Relaxed structures from a DFT study of S on Si's site at the extrinsic stacking fault on (111) in Si (Fd-3m)

They can include metastable forms, forms that only their symmetry keeps from distorting, and reference structures, such as a clean host or a free molecule. Many lattices were held, and may come from another functional. Learned potentials proposed many of the starting structures, and made any amorphous part.

A periodic cell with the fault and a point defect at one site (1 S and 239 Si atoms), relaxed in r2SCAN:
240
Lattice="11.54 -6.6626 0 0 13.3252 0 0 0 31.4439" pbc="T T T"
Si 9.617 -3.335 2.344
Si 3.846 -0.003 2.344
Si 7.694 -0.003 2.342
Si 1.923 3.328 2.344
Si 5.768 3.327 2.344
Si 9.617 3.329 2.344
Si 0 6.661 2.343
Si 3.847 6.66 2.342
Si 7.694 6.659 2.344
Si 1.923 9.992 2.344
Si 5.772 9.99 2.344
Si 0 13.322 2.344
Si 5.77 -1.114 3.127
Si 9.617 -1.113 3.127
Si 0 2.217 3.131
Si 3.845 2.217 3.131
Si 7.693 2.218 3.127
Si 1.923 5.549 3.127
Si 5.77 5.549 3.127
Si 9.618 5.55 3.131
Si 0 8.883 3.131
Si 3.847 8.881 3.127
Si 7.696 8.879 3.131
Si 1.923 12.212 3.131
Si 5.77 -1.114 5.482
Si 9.617 -1.114 5.481
Si 0 2.217 5.489
Si 3.845 2.216 5.488
Si 7.693 2.217 5.482
Si 1.923 5.549 5.482
Si 5.769 5.548 5.482
Si 9.617 5.548 5.489
Si 0 8.88 5.487
Si 3.847 8.88 5.481
Si 7.695 8.88 5.488
Si 1.923 12.211 5.489
Si 7.694 -2.223 6.266
Si 1.917 1.103 6.279
Si 5.771 1.107 6.266
Si 9.616 1.106 6.266
Si 0 4.44 6.267
Si 3.847 4.439 6.266
Si 7.692 4.437 6.267
Si 1.925 7.769 6.266
Si 5.769 7.769 6.266
Si 9.623 7.766 6.279
Si 0 11.106 6.277
Si 3.848 11.1 6.267
Si 7.688 -2.22 8.62
Si 1.934 1.113 8.641
Si 5.775 1.109 8.62
Si 9.614 1.1 8.62
Si 0 4.44 8.621
Si 3.851 4.442 8.62
Si 7.691 4.437 8.621
Si 1.924 7.762 8.62
Si 5.763 7.771 8.62
Si 9.605 7.776 8.641
Si 0 11.085 8.639
Si 3.848 11.1 8.621
Si 11.539 6.656 9.344
Si 9.612 -3.326 9.404
Si 3.856 -0.004 9.404
Si 7.692 -0.004 9.41
Si 1.927 3.336 9.404
Si 5.769 3.328 9.408
Si 9.61 3.319 9.403
Si 0 6.659 9.407
Si 3.846 6.658 9.41
Si 7.683 6.658 9.403
Si 1.929 9.981 9.404
Si 5.77 9.99 9.407
Si 9.622 3.312 11.75
S 11.538 6.652 11.746
Si 9.597 -3.327 11.752
Si 3.854 0.009 11.751
Si 7.692 -0.002 11.763
Si 11.538 -0.017 11.76
Si 1.938 3.331 11.752
Si 5.78 3.335 11.761
Si 3.848 6.66 11.763
Si 7.684 6.672 11.75
Si 1.919 9.97 11.751
Si 5.757 9.996 11.76
Si 5.763 -1.111 12.548
Si 3.855 2.223 12.548
Si 11.538 2.205 12.547
Si 1.923 5.544 12.549
Si 7.682 8.886 12.548
Si 11.535 -4.32 12.576
Si 9.614 -1.115 12.551
Si 7.697 2.22 12.55
Si 9.52 5.491 12.571
Si 5.775 5.552 12.55
Si 3.844 8.88 12.551
Si 2.021 12.148 12.573
Si 11.539 -4.439 14.917
Si 5.765 -1.111 14.918
Si 9.615 -1.116 14.919
Si 3.85 2.221 14.919
Si 7.696 2.22 14.918
Si 11.539 2.212 14.918
Si 1.923 5.545 14.918
Si 9.615 5.549 14.916
Si 5.773 5.552 14.919
Si 3.843 8.882 14.918
Si 7.687 8.883 14.919
Si 1.925 12.21 14.916
Si 9.611 -3.335 15.703
Si 0 -0.001 15.703
Si 3.845 0.002 15.703
Si 7.692 -0.002 15.702
Si 1.926 3.327 15.704
Si 5.774 3.332 15.705
Si 9.62 3.327 15.703
Si -0.001 6.654 15.705
Si 3.846 6.66 15.703
Si 7.693 6.664 15.703
Si 1.919 9.989 15.702
Si 5.764 9.994 15.705
Si 5.77 -3.332 18.057
Si 9.617 -3.334 18.057
Si 0.001 -0.001 18.064
Si 3.845 0 18.057
Si 7.693 -0.001 18.055
Si 1.924 3.328 18.057
Si 5.771 3.33 18.057
Si 9.619 3.331 18.056
Si 0.001 6.661 18.057
Si 3.847 6.661 18.055
Si 7.696 6.662 18.057
Si 1.922 9.993 18.056
Si 9.618 -5.553 18.848
Si 7.694 -2.221 18.844
Si 1.923 1.109 18.848
Si 5.77 1.109 18.844
Si 9.616 1.109 18.843
Si 0 4.44 18.844
Si 3.847 4.441 18.844
Si 7.694 4.441 18.844
Si 1.924 7.772 18.844
Si 5.77 7.771 18.844
Si 0 11.104 18.847
Si 3.846 11.103 18.843
Si 9.617 -5.553 21.221
Si 3.847 -2.221 21.219
Si 7.694 -2.222 21.219
Si 1.924 1.11 21.221
Si 5.771 1.109 21.218
Si 9.617 1.11 21.218
Si 0.001 4.44 21.219
Si 3.847 4.441 21.219
Si 7.694 4.441 21.219
Si 1.924 7.772 21.218
Si 5.771 7.772 21.218
Si 0.001 11.103 21.221
Si 5.771 -3.332 22.007
Si 9.617 -3.332 22.009
Si 0.001 -0.001 22.01
Si 3.848 -0.001 22.009
Si 7.694 -0.001 22.008
Si 1.924 3.331 22.009
Si 5.771 3.33 22.007
Si 9.617 3.33 22.009
Si 0.001 6.662 22.007
Si 3.848 6.662 22.008
Si 7.694 6.662 22.009
Si 1.924 9.993 22.009
Si 5.771 -3.332 24.362
Si 9.617 -3.332 24.363
Si 0.001 -0.001 24.364
Si 3.847 -0.001 24.363
Si 7.694 -0.001 24.363
Si 1.924 3.33 24.363
Si 5.771 3.33 24.362
Si 9.617 3.33 24.363
Si 0.001 6.662 24.362
Si 3.847 6.662 24.363
Si 7.694 6.661 24.363
Si 1.924 9.993 24.363
Si 7.694 -4.443 25.147
Si 1.924 -1.112 25.148
Si 5.771 -1.112 25.148
Si 9.618 -1.111 25.148
Si 0.001 2.22 25.148
Si 3.847 2.22 25.147
Si 7.694 2.22 25.148
Si 1.924 5.551 25.148
Si 5.771 5.551 25.148
Si 9.617 5.551 25.148
Si 0.001 8.883 25.147
Si 3.848 8.883 25.148
Si 5.771 -1.112 27.504
Si 9.617 -1.112 27.504
Si 0.001 2.219 27.504
Si 3.847 2.219 27.504
Si 7.694 2.219 27.504
Si 1.924 5.551 27.504
Si 5.77 5.55 27.504
Si 9.617 5.55 27.504
Si 0.001 8.882 27.503
Si 3.848 8.882 27.504
Si 7.694 8.882 27.504
Si 1.924 12.213 27.504
Si 3.848 -2.223 28.29
Si 7.694 -2.223 28.289
Si 1.924 1.109 28.289
Si 5.77 1.109 28.289
Si 9.617 1.109 28.289
Si 0.001 4.44 28.29
Si 3.847 4.44 28.289
Si 7.694 4.44 28.29
Si 1.924 7.772 28.289
Si 5.771 7.771 28.289
Si 9.617 7.771 28.289
Si 0.001 11.103 28.289
Si 7.694 -2.223 30.645
Si 1.924 1.108 30.645
Si 5.77 1.108 30.645
Si 9.617 1.109 30.645
Si 0.001 4.44 30.646
Si 3.846 4.439 30.645
Si 7.694 4.439 30.646
Si 1.924 7.771 30.645
Si 5.771 7.771 30.645
Si 9.617 7.771 30.645
Si 0 11.102 30.645
Si 3.848 11.102 30.646
Si 9.618 -3.334 31.432
Si 3.847 -0.002 31.432
Si 7.694 -0.002 31.43
Si 1.923 3.329 31.432
Si 5.77 3.329 31.431
Si 9.617 3.33 31.432
Si 0.001 6.662 31.431
Si 3.847 6.661 31.43
Si 7.695 6.66 31.432
Si 1.924 9.993 31.432
Si 5.772 9.991 31.431
Si 0.001 13.323 31.432

A periodic cell with the fault and a point defect at one site (1 S and 239 Si atoms), relaxed in r2SCAN:
240
Lattice="11.54 -6.6626 0 0 13.3252 0 0 0 31.4439" pbc="T T T"
Si 5.769 -3.328 2.338
Si 9.622 -3.335 2.341
Si 3.85 -0.115 2.306
Si 7.703 -0.007 2.341
Si 9.609 3.328 2.338
Si 1.825 3.392 2.306
Si 5.859 3.382 2.31
Si 0.002 6.66 2.338
Si 3.846 6.674 2.341
Si 7.686 6.658 2.339
Si 11.53 6.656 2.34
Si 1.923 10 2.341
Si 11.534 -4.457 3.134
Si 5.787 -1.113 3.134
Si 9.626 -1.117 3.126
S 3.85 2.221 3.13
Si 7.698 2.205 3.134
Si 11.537 2.22 3.126
Si 9.606 5.546 3.124
Si 1.93 5.568 3.134
Si 5.758 5.563 3.134
Si 3.846 8.895 3.125
Si 7.691 8.882 3.126
Si 1.907 12.217 3.134
Si 11.531 -4.444 5.482
Si 5.775 -1.119 5.482
Si 9.615 -1.112 5.479
Si 7.7 2.219 5.483
Si 11.538 2.221 5.478
Si 1.918 5.56 5.482
Si 5.772 5.559 5.482
Si 9.614 5.551 5.479
Si 3.845 8.882 5.479
Si 7.693 8.882 5.478
Si 1.917 12.208 5.482
Si 3.847 2.22 5.567
Si 1.911 1.103 6.25
Si 5.781 1.102 6.25
Si 3.845 4.455 6.25
Si 7.697 -2.227 6.266
Si 11.538 -2.222 6.264
Si 9.621 1.108 6.265
Si 7.692 4.441 6.264
Si 11.534 4.438 6.265
Si 1.92 7.779 6.266
Si 5.77 7.777 6.265
Si 9.611 7.77 6.265
Si 3.845 11.103 6.264
Si 7.692 -2.224 8.62
Si 11.537 -2.221 8.618
Si 1.926 1.112 8.61
Si 5.763 1.111 8.61
Si 9.615 1.109 8.62
Si 3.844 4.435 8.609
Si 7.692 4.441 8.618
Si 11.537 4.44 8.619
Si 1.92 7.773 8.62
Si 5.768 7.772 8.619
Si 9.614 7.772 8.619
Si 3.845 11.102 8.618
Si 9.615 -3.332 9.402
Si 3.845 -0.002 9.396
Si 7.691 -0.002 9.399
Si 11.538 -0.001 9.402
Si 1.921 3.33 9.396
Si 5.768 3.33 9.396
Si 9.615 3.33 9.402
Si 3.844 6.662 9.398
Si 7.692 6.661 9.402
Si 11.538 6.661 9.399
Si 1.922 9.993 9.402
Si 5.768 9.992 9.403
Si 9.614 -3.333 11.756
Si 3.844 -0.001 11.752
Si 7.69 -0.001 11.753
Si 11.537 -0.002 11.755
Si 1.921 3.329 11.752
Si 5.767 3.329 11.751
Si 9.614 3.33 11.755
Si 3.844 6.66 11.753
Si 7.691 6.661 11.755
Si 11.538 6.661 11.753
Si 1.921 9.992 11.755
Si 5.767 9.993 11.755
Si 11.538 -4.443 12.542
Si 5.767 -1.111 12.542
Si 9.613 -1.111 12.543
Si 3.845 2.22 12.541
Si 7.69 2.22 12.542
Si 11.538 2.219 12.543
Si 1.921 5.55 12.542
Si 5.768 5.55 12.542
Si 9.615 5.551 12.543
Si 3.844 8.881 12.542
Si 7.691 8.882 12.543
Si 1.922 12.214 12.542
Si 11.539 -4.443 14.916
Si 5.768 -1.111 14.916
Si 9.614 -1.112 14.917
Si 3.845 2.22 14.916
Si 7.691 2.22 14.916
Si 11.538 2.219 14.917
Si 1.921 5.55 14.916
Si 5.768 5.551 14.916
Si 9.615 5.551 14.917
Si 3.845 8.882 14.917
Si 7.691 8.882 14.917
Si 1.922 12.214 14.916
Si 9.615 -3.333 15.705
Si 3.845 -0.001 15.705
Si 7.691 -0.001 15.705
Si 11.538 -0.002 15.705
Si 1.922 3.33 15.705
Si 5.768 3.33 15.705
Si 9.614 3.33 15.705
Si 3.844 6.661 15.705
Si 7.691 6.661 15.705
Si 11.538 6.661 15.705
Si 1.921 9.993 15.705
Si 5.767 9.993 15.705
Si 9.616 -3.332 18.057
Si -0.001 -0.001 18.057
Si 3.845 -0.001 18.057
Si 7.692 -0.001 18.057
Si 11.538 -0.001 18.057
Si 1.922 3.33 18.057
Si 5.768 3.33 18.057
Si 9.615 3.33 18.057
Si 3.845 6.662 18.057
Si 7.692 6.662 18.057
Si 1.922 9.993 18.057
Si 5.768 9.993 18.057
Si 7.692 -2.222 18.844
Si 11.538 -2.222 18.845
Si 1.922 1.11 18.845
Si 5.768 1.11 18.845
Si 9.615 1.11 18.844
Si 3.845 4.441 18.845
Si 7.692 4.441 18.845
Si 11.538 4.441 18.844
Si 1.921 7.772 18.844
Si 5.768 7.772 18.844
Si 9.615 7.772 18.844
Si 3.845 11.103 18.845
Si 9.616 -5.553 21.219
Si 7.692 -2.222 21.219
Si 1.922 1.11 21.219
Si 5.769 1.11 21.219
Si 9.615 1.11 21.219
Si -0.001 4.441 21.219
Si 3.845 4.441 21.219
Si 7.692 4.441 21.219
Si 1.922 7.773 21.219
Si 5.769 7.772 21.219
Si -0.001 11.104 21.219
Si 3.846 11.104 21.219
Si 5.769 -3.332 22.008
Si 9.616 -3.332 22.008
Si -0.001 -0.001 22.008
Si 3.846 -0.001 22.008
Si 7.692 -0.001 22.007
Si 1.922 3.331 22.008
Si 5.769 3.331 22.008
Si 9.616 3.331 22.008
Si -0.001 6.662 22.008
Si 3.846 6.662 22.007
Si 7.693 6.662 22.008
Si 1.922 9.993 22.008
Si 5.769 -3.332 24.362
Si 9.616 -3.332 24.362
Si 3.845 -0.001 24.362
Si 7.692 0 24.361
Si 1.922 3.331 24.362
Si 5.769 3.331 24.362
Si 9.616 3.331 24.362
Si -0.001 6.662 24.362
Si 3.846 6.662 24.361
Si 7.692 6.662 24.362
Si 11.538 6.662 24.362
Si 1.922 9.993 24.362
Si 7.693 -4.442 25.147
Si 1.922 -1.111 25.146
Si 5.769 -1.111 25.146
Si 9.616 -1.111 25.146
Si -0.001 2.22 25.146
Si 3.845 2.22 25.145
Si 7.692 2.221 25.146
Si 1.923 5.552 25.146
Si 5.769 5.552 25.146
Si 9.615 5.551 25.147
Si -0.001 8.883 25.146
Si 3.846 8.883 25.146
Si 7.693 -4.442 27.503
Si 11.537 -4.442 27.502
Si 5.77 -1.112 27.502
Si 9.617 -1.112 27.501
Si 3.845 2.22 27.502
Si 7.694 2.22 27.501
Si 1.922 5.554 27.501
Si 5.769 5.553 27.501
Si 9.615 5.551 27.503
Si -0.001 8.883 27.503
Si 3.846 8.884 27.501
Si 1.922 12.213 27.502
Si 3.846 -2.22 28.287
Si 7.694 -2.221 28.288
Si 1.922 1.109 28.284
Si 5.77 1.109 28.283
Si 9.617 1.109 28.287
Si 0.001 4.441 28.287
Si 3.846 4.442 28.283
Si 7.69 4.44 28.288
Si 11.538 4.441 28.288
Si 1.924 7.774 28.287
Si 5.769 7.774 28.287
Si 9.615 7.771 28.288
Si 3.846 -2.218 30.649
Si 7.697 -2.223 30.643
Si 1.921 1.109 30.638
Si 5.772 1.108 30.637
Si 9.619 1.107 30.643
Si 0.002 4.439 30.649
Si 3.846 4.444 30.637
Si 7.688 4.439 30.65
Si 11.535 4.44 30.644
Si 1.923 7.777 30.643
Si 5.768 7.776 30.643
Si 9.613 7.77 30.644
Si 5.77 -3.327 31.43
Si 9.62 -3.335 31.432
Si 3.847 0.01 31.419
Si 7.695 -0.002 31.429
Si 1.932 3.326 31.419
Si 5.758 3.324 31.42
Si 9.612 3.328 31.43
Si 0.004 6.661 31.43
Si 3.846 6.665 31.428
Si 7.688 6.66 31.43
Si 11.537 6.661 31.429
Si 1.922 9.999 31.431

A periodic cell with the fault and a point defect at one site (1 S and 239 Si atoms), relaxed in r2SCAN:
240
Lattice="11.54 -6.6626 0 0 13.3252 0 0 0 31.4439" pbc="T T T"
Si 5.771 -3.333 2.34
Si 9.615 -3.324 2.343
Si 3.856 -0.002 2.344
Si 7.695 0 2.338
Si 1.928 3.338 2.344
Si 5.771 3.33 2.34
Si 9.613 3.325 2.343
Si 0.001 6.662 2.34
Si 3.849 6.662 2.338
Si 7.687 6.66 2.343
Si 1.93 9.986 2.343
Si 0.001 -0.001 2.434
Si 7.694 -4.443 3.124
Si 1.937 -1.119 3.112
Si 5.777 -1.113 3.126
Si 9.617 -1.105 3.126
Si 0.001 2.234 3.112
Si 3.848 2.22 3.125
Si 7.69 2.216 3.126
Si 5.766 5.549 3.126
Si 9.606 5.544 3.113
Si 1.926 5.557 3.126
Si 0.001 8.882 3.124
Si 3.853 8.878 3.126
Si 7.693 -4.442 5.478
Si 5.771 -1.112 5.48
Si 9.616 -1.111 5.48
Si 0 2.215 5.472
Si 3.849 2.22 5.478
Si 7.694 2.219 5.48
Si 1.925 5.552 5.48
Si 5.77 5.551 5.48
Si 9.621 5.553 5.472
Si 0.001 8.881 5.478
Si 3.847 8.881 5.48
Si 1.92 12.215 5.471
Si 9.617 -5.553 6.257
Si 7.694 -2.222 6.263
Si 1.924 1.109 6.257
Si 5.771 1.109 6.263
Si 9.618 1.109 6.263
Si 0 4.441 6.26
Si 3.848 4.44 6.263
Si 7.694 4.44 6.261
Si 1.924 7.772 6.263
Si 5.771 7.772 6.263
Si 0.001 11.102 6.257
Si 3.848 11.102 6.26
Si 7.693 -2.223 8.618
Si 1.923 1.109 8.614
Si 5.77 1.109 8.618
Si 9.617 1.109 8.618
Si 0 4.439 8.616
Si 3.847 4.44 8.618
Si 7.694 4.441 8.616
Si 1.923 7.772 8.618
Si 5.771 7.772 8.618
Si 9.617 7.771 8.614
Si 0 11.103 8.614
Si 3.846 11.103 8.616
Si 5.769 -3.332 9.401
Si 9.617 -3.333 9.401
Si 0.001 -0.001 9.4
Si 3.847 -0.001 9.4
Si 7.694 -0.001 9.402
Si 1.924 3.329 9.401
Si 5.771 3.33 9.402
Si 9.618 3.33 9.401
Si 0.001 6.66 9.401
Si 3.847 6.661 9.402
Si 7.694 6.661 9.401
Si 1.923 9.993 9.401
Si 9.617 -3.334 11.755
Si 3.846 -0.002 11.755
Si 7.694 -0.002 11.755
Si 1.924 3.329 11.755
Si 5.771 3.329 11.755
Si 9.618 3.33 11.755
Si 0 6.66 11.755
Si 3.847 6.661 11.755
Si 7.695 6.661 11.755
Si 1.923 9.993 11.755
Si 5.77 9.992 11.755
Si 0.001 13.323 11.754
Si 1.924 -1.112 12.543
Si 5.77 -1.112 12.543
Si 9.617 -1.113 12.543
Si 0.001 2.219 12.543
Si 3.847 2.219 12.543
Si 7.695 2.219 12.543
Si 1.924 5.55 12.543
Si 5.771 5.551 12.543
Si 9.618 5.551 12.543
Si 0.001 8.882 12.543
Si 3.847 8.882 12.543
Si 7.694 8.882 12.543
Si 7.695 -4.443 14.917
Si 1.924 -1.112 14.918
Si 5.771 -1.112 14.917
Si 9.618 -1.112 14.917
Si 0.001 2.219 14.918
Si 3.848 2.219 14.917
Si 7.695 2.22 14.917
Si 1.924 5.551 14.917
Si 5.771 5.551 14.917
Si 9.618 5.551 14.918
Si 0.001 8.882 14.917
Si 3.848 8.882 14.917
Si 5.771 -3.333 15.705
Si 9.618 -3.333 15.705
Si 0.001 -0.001 15.706
Si 3.848 -0.001 15.705
Si 7.695 -0.001 15.705
Si 1.924 3.33 15.705
Si 5.771 3.33 15.705
Si 9.618 3.33 15.705
Si 0.001 6.661 15.705
Si 3.848 6.661 15.705
Si 7.694 6.661 15.705
Si 1.924 9.993 15.705
Si 5.772 -3.332 18.057
Si 9.619 -3.332 18.057
Si 0.002 -0.001 18.058
Si 3.849 -0.001 18.057
Si 7.696 -0.001 18.057
Si 1.926 3.331 18.057
Si 5.772 3.331 18.057
Si 9.619 3.331 18.057
Si 0.002 6.662 18.057
Si 3.849 6.662 18.057
Si 7.695 6.662 18.058
Si 1.926 9.993 18.057
Si 9.619 -5.553 18.846
Si 3.849 -2.221 18.845
Si 7.695 -2.221 18.845
Si 1.926 1.11 18.845
Si 5.772 1.11 18.845
Si 9.619 1.11 18.845
Si 0.002 4.441 18.845
Si 3.849 4.441 18.845
Si 7.695 4.441 18.845
Si 1.925 7.772 18.845
Si 5.772 7.772 18.845
Si 0.002 11.103 18.845
Si 9.619 -5.552 21.22
Si 3.849 -2.221 21.219
Si 7.696 -2.221 21.219
Si 1.926 1.11 21.22
Si 5.773 1.11 21.219
Si 9.619 1.11 21.219
Si 0.003 4.441 21.219
Si 3.85 4.442 21.219
Si 7.696 4.441 21.219
Si 1.926 7.772 21.219
Si 5.773 7.773 21.219
Si 0.003 11.104 21.22
Si 5.773 -3.331 22.008
Si 9.619 -3.331 22.008
Si 0.003 0 22.007
Si 3.85 0 22.008
Si 7.696 0 22.008
Si 1.927 3.331 22.008
Si 5.773 3.331 22.008
Si 9.62 3.331 22.008
Si 0.003 6.662 22.008
Si 3.85 6.662 22.008
Si 7.696 6.663 22.008
Si 1.926 9.993 22.008
Si 5.774 -3.332 24.362
Si 9.619 -3.33 24.362
Si 0.003 0 24.362
Si 3.851 0 24.361
Si 7.696 0 24.363
Si 1.927 3.332 24.361
Si 5.772 3.331 24.363
Si 9.619 3.33 24.361
Si 0.003 6.663 24.362
Si 3.85 6.662 24.363
Si 7.695 6.663 24.362
Si 1.928 9.992 24.362
Si 7.698 -4.442 25.147
Si 1.927 -1.111 25.142
Si 5.774 -1.112 25.147
Si 9.621 -1.109 25.147
Si 0.003 2.222 25.142
Si 3.848 2.22 25.147
Si 7.695 2.221 25.147
Si 1.926 5.553 25.147
Si 5.773 5.551 25.147
Si 9.619 5.551 25.143
Si 0.003 8.885 25.146
Si 3.852 8.883 25.147
Si 7.699 -4.444 27.508
Si 1.929 -1.113 27.496
Si 5.776 -1.113 27.503
Si 9.62 -1.106 27.503
Si 0.003 2.224 27.496
Si 3.846 2.219 27.508
Si 7.692 2.219 27.503
Si 5.77 5.549 27.503
Si 1.925 5.556 27.502
Si 9.617 5.55 27.497
Si 0.003 8.887 27.508
Si 3.854 8.881 27.503
Si 9.63 -5.558 28.278
Si 3.853 -2.223 28.288
Si 7.701 -2.223 28.289
Si 1.916 1.104 28.278
Si 5.769 1.107 28.29
Si 9.619 1.116 28.291
Si 0.003 4.445 28.288
Si 3.845 4.44 28.289
Si 7.694 4.44 28.288
Si 1.927 7.778 28.289
Si 5.777 7.77 28.291
Si 0.003 11.116 28.278
Si 9.526 -5.495 30.61
Si 3.86 -2.227 30.644
Si 7.699 -2.224 30.641
Si 5.766 1.107 30.642
Si 9.621 1.117 30.644
Si 2.017 1.162 30.611
Si 3.843 4.437 30.642
Si 7.686 4.436 30.644
Si 0.003 4.453 30.644
Si 1.925 7.777 30.641
Si 5.779 7.77 30.644
Si 0.006 10.995 30.61
Si 5.783 -3.337 31.43
Si 9.628 -3.317 31.438
S 0.005 0 31.431
Si 3.854 -0.016 31.439
Si 7.695 -0.001 31.43
Si 1.915 3.343 31.439
Si 5.762 3.325 31.429
Si 9.604 3.335 31.438
Si 7.691 6.647 31.438
Si 0.003 6.674 31.429
Si 3.848 6.661 31.43
Si 1.943 9.993 31.438
